Relaxed crystal structures

Hg3As4O12 (P-31m), relaxed in r2SCAN:
{"group": "P-31m", "cell": {"a": 4.866, "c": 12.714}, "sites": [["Hg", "1a", 0, 0, 0], ["Hg", "2e", 0, 0, 0.3995], ["As", "4h", "1/3", "2/3", 0.1984], ["O", "6k", 0.3785, 0, 0.1179], ["O", "6k", 0.6212, 0, 0.2791]]}

HgAs2O6 (P63/mcm), relaxed in r2SCAN:
{"group": "P6_3/mcm", "cell": {"a": 4.856, "c": 10.148}, "sites": [["Hg", "2a", 0, 0, 0.25], ["As", "4d", "1/3", "2/3", 0], ["O", "12k", 0.3774, 0, 0.1008]]}

Hg2As2O7 (C2/c), relaxed in r2SCAN:
{"group": "C2/c", "cell": {"a": 7.214, "b": 9.138, "c": 9.795, "beta": 101.73}, "sites": [["Hg", "8f", 0.0002, 0.2976, 0.4936], ["As", "8f", 0.2222, 0.0017, 0.2082], ["O", "4e", 0, 0.0234, 0.25], ["O", "8f", 0.3786, 0.0007, 0.3598], ["O", "8f", 0.2399, 0.1512, 0.1124], ["O", "8f", 0.2293, 0.8445, 0.1205]]}

HgAsO3 (R3), relaxed in r2SCAN:
{"group": "R3", "cell": {"a": 4.854, "c": 24.157}, "sites": [["Hg", "3a", 0, 0, 0.105], ["Hg", "3a", 0, 0, 0.2108], ["As", "3a", 0, 0, 0.3372], ["As", "3a", 0, 0, 0.666], ["O", "9b", 0.3758, -0.0064, 0.9592], ["O", "9b", 0.6221, 0.0036, 0.0449]]}
